Relaxed point defects in Zn2Ga4Se5S3 (P21)

Each is one defect in a periodic cell, named by the atoms that it adds and removes. Nearby atoms may have rearranged, and its site needn't be the most stable one. Unless it was free, the lattice is the bulk crystal's, which may come from another functional.

Zn in place of one Ga atom (Ga15S12Se20Zn9, charge -1), relaxed in r2SCAN+rVV10:
56
Lattice="10.6739 0 -0.004 0.0438 0 11.0001 5.337 -10.6723 -0.002" pbc="T T T"
Zn 10.709 -5.338 0.049
Zn 5.396 -5.336 0.065
Se 6.777 -9.175 1.222
Se 12.137 -9.21 1.216
S 3.94 -6.672 1.319
S 9.307 -6.701 1.312
S 6.774 -3.966 1.281
S 12.075 -3.941 1.313
S 3.934 -1.359 1.268
S 9.316 -1.377 1.301
Ga 8.025 -5.28 2.624
Zn 5.37 -2.639 2.607
Ga 10.701 -2.648 2.64
Ga 2.74 -0.006 2.629
Ga 10.669 -7.96 2.675
Ga 5.311 -7.921 2.68
Ga 2.709 -5.266 2.697
Ga 8.053 -0.015 2.695
Se 6.613 -6.521 4.145
Se 11.928 -6.54 4.148
Se 9.474 -4.074 4.14
Se 1.27 -1.212 4.118
Se 6.607 -1.19 4.141
Se 9.47 -9.42 4.161
Se 14.825 -9.401 4.164
Se 4.138 -4.081 4.161
Zn 8.015 -7.989 5.483
Zn 13.351 -7.988 5.487
Zn 2.707 -2.667 5.463
Zn 8.022 -2.611 5.455
Se 6.584 -4.06 6.826
Se 11.912 -4.07 6.831
Se 4.104 -1.2 6.848
Se 6.582 -9.414 6.851
Se 11.913 -9.406 6.852
Se 4.103 -6.562 6.873
Se 9.435 -6.553 6.866
Se 9.449 -1.196 6.853
Ga 8.028 -10.631 8.343
Ga 13.357 -10.633 8.34
Ga 7.981 -5.318 8.335
Ga 13.326 -5.319 8.335
Ga 5.393 -2.6 8.323
Ga 10.734 -2.599 8.323
Ga 5.348 -7.985 8.352
Ga 10.684 -7.977 8.351
S 9.312 -9.26 9.682
S 14.653 -9.274 9.685
S 6.74 -6.721 9.686
S 12.076 -6.711 9.694
S 1.423 -1.337 9.694
S 6.751 -1.332 9.689
Se 3.935 -3.867 9.788
Se 9.269 -3.858 9.784
Zn 16.024 -10.665 10.981
Zn 5.316 -0.002 10.994

Zn in place of one Ga atom (Ga15S12Se20Zn9, charge +1), loosely relaxed in r2SCAN+rVV10:
56
Lattice="10.6739 0 -0.004 0.0438 0 11.0001 5.337 -10.6723 -0.002" pbc="T T T"
Zn 5.382 -5.37 0.028
Zn 10.659 -5.384 0.023
Se 12.121 -9.154 1.207
S 12.038 -3.928 1.225
S 4.146 -1.52 1.171
S 9.097 -1.389 1.176
S 3.956 -6.689 1.334
S 9.253 -6.749 1.316
S 6.81 -4.022 1.28
Se 6.592 -9.703 1.713
Ga 10.594 -2.583 2.429
Ga 2.642 -5.25 2.62
Ga 5.506 -2.677 2.569
Ga 13.338 -10.632 2.654
Ga 10.683 -7.905 2.701
Ga 8.085 -5.312 2.669
Zn 3.426 -0.129 2.737
Ga 5.205 -7.88 2.839
Se 1.121 -0.708 3.498
Se 11.906 -6.42 4.141
Se 4.092 -3.981 4.057
Se 9.539 -3.977 4.094
Se 6.606 -1.24 4.133
Se 6.619 -6.492 4.187
Se 14.648 -9.354 4.253
Se 9.648 -9.321 4.302
Zn 8.03 -7.987 5.502
Zn 13.233 -7.878 5.547
Zn 8.051 -2.649 5.5
Zn 2.955 -2.881 5.835
Se 6.592 -9.424 6.833
Se 6.584 -4.083 6.824
Se 11.882 -4.113 6.834
Se 9.51 -1.194 6.797
Se 11.905 -9.392 6.893
Se 9.446 -6.556 6.897
Se 4.108 -6.541 6.873
Se 4.153 -1.139 6.869
Ga 13.418 -10.605 8.292
Ga 5.371 -7.982 8.329
Ga 7.978 -5.346 8.35
Ga 5.446 -2.6 8.334
Ga 10.72 -2.604 8.325
Ga 8.011 -10.608 8.371
Ga 10.66 -7.989 8.404
Ga 13.33 -5.36 8.366
S 6.837 -1.329 9.637
S 14.666 -9.237 9.682
S 6.751 -6.766 9.718
S 12.081 -6.736 9.727
S 1.43 -1.36 9.699
S 9.288 -9.282 9.752
Se 3.951 -3.87 9.773
Se 9.255 -3.868 9.775
Zn 10.56 -0.094 10.876
Zn 5.423 -0.01 10.924

Zn in place of one Ga atom (Ga15S12Se20Zn9, atomic moments summing to 0.7 μB), relaxed in r2SCAN+rVV10:
56
Lattice="10.6739 0 -0.004 0.0438 0 11.0001 5.337 -10.6723 -0.002" pbc="T T T"
Zn 10.709 -5.339 0.047
Zn 5.397 -5.338 0.058
Se 6.787 -9.172 1.214
Se 12.14 -9.201 1.207
S 3.943 -6.682 1.307
S 9.302 -6.7 1.309
S 6.783 -3.957 1.262
S 12.081 -3.939 1.31
S 3.926 -1.364 1.251
S 9.318 -1.376 1.297
Ga 8.027 -5.269 2.61
Zn 5.369 -2.631 2.57
Ga 10.704 -2.649 2.632
Ga 2.739 -0.01 2.615
Ga 10.672 -7.954 2.664
Ga 5.311 -7.93 2.668
Ga 2.706 -5.282 2.677
Ga 8.064 0.001 2.676
Se 6.608 -6.514 4.134
Se 11.923 -6.533 4.147
Se 4.142 -4.073 4.136
Se 9.459 -4.055 4.143
Se 1.294 -1.234 4.118
Se 6.615 -1.199 4.121
Se 9.474 -9.424 4.151
Se 14.832 -9.406 4.165
Zn 8.012 -7.988 5.502
Zn 13.35 -7.989 5.498
Zn 2.715 -2.683 5.512
Zn 8.017 -2.607 5.509
Se 6.584 -9.418 6.846
Se 11.914 -9.41 6.847
Se 6.575 -4.07 6.826
Se 11.906 -4.086 6.83
Se 4.121 -1.199 6.842
Se 9.463 -1.186 6.847
Se 4.106 -6.561 6.865
Se 9.438 -6.551 6.858
Ga 8.031 -10.637 8.343
Ga 13.361 -10.633 8.34
Ga 10.684 -7.979 8.35
Ga 7.986 -5.321 8.338
Ga 13.329 -5.326 8.339
Ga 5.398 -2.602 8.332
Ga 10.737 -2.601 8.322
Ga 5.349 -7.988 8.352
S 9.313 -9.262 9.677
S 14.654 -9.274 9.685
S 6.744 -6.725 9.682
S 12.075 -6.715 9.695
S 1.43 -1.345 9.692
S 6.761 -1.334 9.691
Se 3.933 -3.866 9.787
Se 9.27 -3.856 9.781
Zn 16.03 -10.665 10.972
Zn 5.319 -0.003 10.988

Zn in place of one Ga atom (Ga15S12Se20Zn9, atomic moments summing to 0.7 μB), relaxed in HSE06:
56
Lattice="10.6739 0 -0.004 0.0438 0 11.0001 5.337 -10.6723 -0.002" pbc="T T T"
Zn 10.7 -5.348 0.029
Zn 5.399 -5.34 0.055
Se 6.783 -9.171 1.222
Se 12.146 -9.2 1.213
S 3.937 -6.677 1.325
S 9.302 -6.703 1.33
S 6.793 -3.954 1.261
S 12.068 -3.946 1.316
S 3.919 -1.363 1.254
S 9.317 -1.378 1.318
Ga 8.01 -5.28 2.608
Zn 5.371 -2.637 2.567
Ga 10.718 -2.64 2.64
Ga 2.738 -0.01 2.613
Ga 13.398 -10.67 2.683
Ga 10.686 -7.951 2.668
Ga 5.319 -7.917 2.669
Ga 2.692 -5.286 2.683
Se 9.474 -9.422 4.145
Se 4.157 -4.099 4.135
Se 9.454 -4.06 4.117
Se 1.307 -1.226 4.129
Se 6.603 -1.192 4.125
Se 14.843 -9.4 4.153
Se 6.6 -6.508 4.153
Se 11.922 -6.531 4.157
Zn 8.017 -7.982 5.52
Zn 13.357 -7.987 5.506
Zn 2.721 -2.701 5.516
Zn 8.016 -2.611 5.508
Se 6.572 -9.427 6.845
Se 6.569 -4.071 6.831
Se 11.899 -4.086 6.843
Se 4.113 -1.199 6.842
Se 11.906 -9.413 6.852
Se 4.116 -6.546 6.861
Se 9.448 -6.536 6.858
Se 9.456 -1.182 6.854
Ga 8.038 -10.625 8.338
Ga 13.362 -10.625 8.341
Ga 5.346 -7.987 8.341
Ga 10.683 -7.975 8.344
Ga 7.986 -5.324 8.333
Ga 13.337 -5.325 8.332
Ga 5.387 -2.605 8.329
Ga 10.726 -2.602 8.323
S 9.318 -9.255 9.672
S 14.662 -9.272 9.678
S 6.741 -6.728 9.667
S 12.084 -6.717 9.674
S 1.438 -1.347 9.666
S 6.761 -1.339 9.67
Se 3.933 -3.868 9.788
Se 9.26 -3.854 9.775
Zn 5.325 -0.006 10.986
Zn 10.697 -0.005 10.972

Zn in place of one Ga atom (Ga15S12Se20Zn9, charge -1), relaxed in HSE06:
56
Lattice="10.6739 0 -0.004 0.0438 0 11.0001 5.337 -10.6723 -0.002" pbc="T T T"
Zn 10.702 -5.345 0.039
Zn 5.275 -0.005 -0.001
Zn 5.399 -5.341 0.063
Se 6.77 -9.169 1.224
Se 12.141 -9.204 1.222
S 3.937 -6.671 1.335
S 9.308 -6.707 1.328
S 6.783 -3.965 1.282
S 12.067 -3.947 1.321
S 3.924 -1.358 1.274
S 9.315 -1.378 1.321
Ga 8.014 -5.29 2.621
Zn 5.37 -2.643 2.612
Ga 10.715 -2.641 2.647
Ga 2.732 -0.002 2.624
Ga 10.678 -7.959 2.681
Ga 5.323 -7.907 2.684
Ga 2.704 -5.267 2.703
Ga 8.051 -0.01 2.7
Se 9.471 -9.426 4.15
Se 9.469 -4.075 4.119
Se 1.281 -1.205 4.127
Se 6.616 -1.194 4.146
Se 14.833 -9.393 4.15
Se 6.609 -6.507 4.157
Se 11.925 -6.535 4.152
Se 4.141 -4.096 4.163
Zn 8.018 -7.986 5.48
Zn 13.353 -7.985 5.486
Zn 2.705 -2.681 5.47
Zn 8.022 -2.623 5.468
Se 6.572 -4.071 6.837
Se 11.901 -4.075 6.848
Se 4.1 -1.199 6.848
Se 6.579 -9.412 6.857
Se 11.907 -9.406 6.861
Se 4.107 -6.553 6.868
Se 9.435 -6.547 6.864
Se 9.452 -1.191 6.856
Ga 8.034 -10.625 8.339
Ga 13.359 -10.631 8.335
Ga 5.339 -7.986 8.346
Ga 10.682 -7.97 8.346
Ga 7.984 -5.319 8.331
Ga 13.337 -5.316 8.329
Ga 5.386 -2.602 8.319
Ga 10.724 -2.6 8.323
S 9.319 -9.256 9.673
S 14.654 -9.278 9.68
S 6.738 -6.724 9.665
S 12.083 -6.708 9.674
S 1.43 -1.343 9.672
S 6.75 -1.334 9.671
Se 3.939 -3.866 9.787
Se 9.262 -3.854 9.78
Zn 10.691 -0.003 10.982

Zn in place of one Ga atom (Ga15S12Se20Zn9, charge +1), relaxed in HSE06:
56
Lattice="10.6739 0 -0.004 0.0438 0 11.0001 5.337 -10.6723 -0.002" pbc="T T T"
Zn 5.407 -5.35 0.008
S 6.96 -4.069 1.158
S 11.952 -3.973 1.223
Se 6.848 -9.288 1.279
Se 12.146 -9.231 1.31
S 9.283 -6.806 1.326
S 3.974 -6.702 1.277
S 9.307 -1.378 1.32
S 3.759 -1.951 1.991
Ga 13.261 -5.343 2.489
Zn 6.046 -2.572 2.511
Ga 8.071 -5.366 2.632
Ga 10.654 -2.695 2.642
Ga 13.502 -10.661 2.745
Ga 10.643 -7.98 2.719
Ga 5.367 -7.914 2.66
Ga 2.607 -0.054 2.894
Se 3.867 -3.512 3.612
Se 11.966 -6.511 4.13
Se 6.54 -6.438 4.138
Se 9.47 -4.124 4.145
Se 9.443 -9.411 4.24
Se 14.876 -9.33 4.174
Se 6.708 -1.126 4.227
Se 1.055 -1.228 4.25
Zn 13.371 -7.958 5.512
Zn 7.947 -7.927 5.5
Zn 8.084 -2.643 5.52
Zn 2.575 -2.542 5.607
Se 9.442 -6.518 6.813
Se 6.558 -4.064 6.811
Se 11.933 -4.126 6.84
Se 4.132 -1.162 6.84
Se 6.561 -9.415 6.851
Se 11.933 -9.413 6.861
Se 4.116 -6.526 6.891
Se 9.517 -1.204 6.864
Ga 8.022 -10.619 8.322
Ga 13.431 -10.632 8.311
Ga 5.348 -7.988 8.349
Ga 10.684 -7.935 8.286
Ga 7.976 -5.328 8.296
Ga 5.377 -2.613 8.301
Ga 10.765 -2.634 8.331
Ga 13.346 -5.33 8.376
S 14.672 -9.28 9.696
S 9.298 -9.214 9.66
S 6.763 -6.74 9.656
S 12.067 -6.737 9.68
Se 9.251 -3.862 9.738
S 1.473 -1.354 9.676
S 6.803 -1.369 9.656
Se 3.947 -3.84 9.806
Zn 10.968 -10.381 10.627
Zn 10.646 -5.418 10.99
Zn 10.711 -0.026 10.971
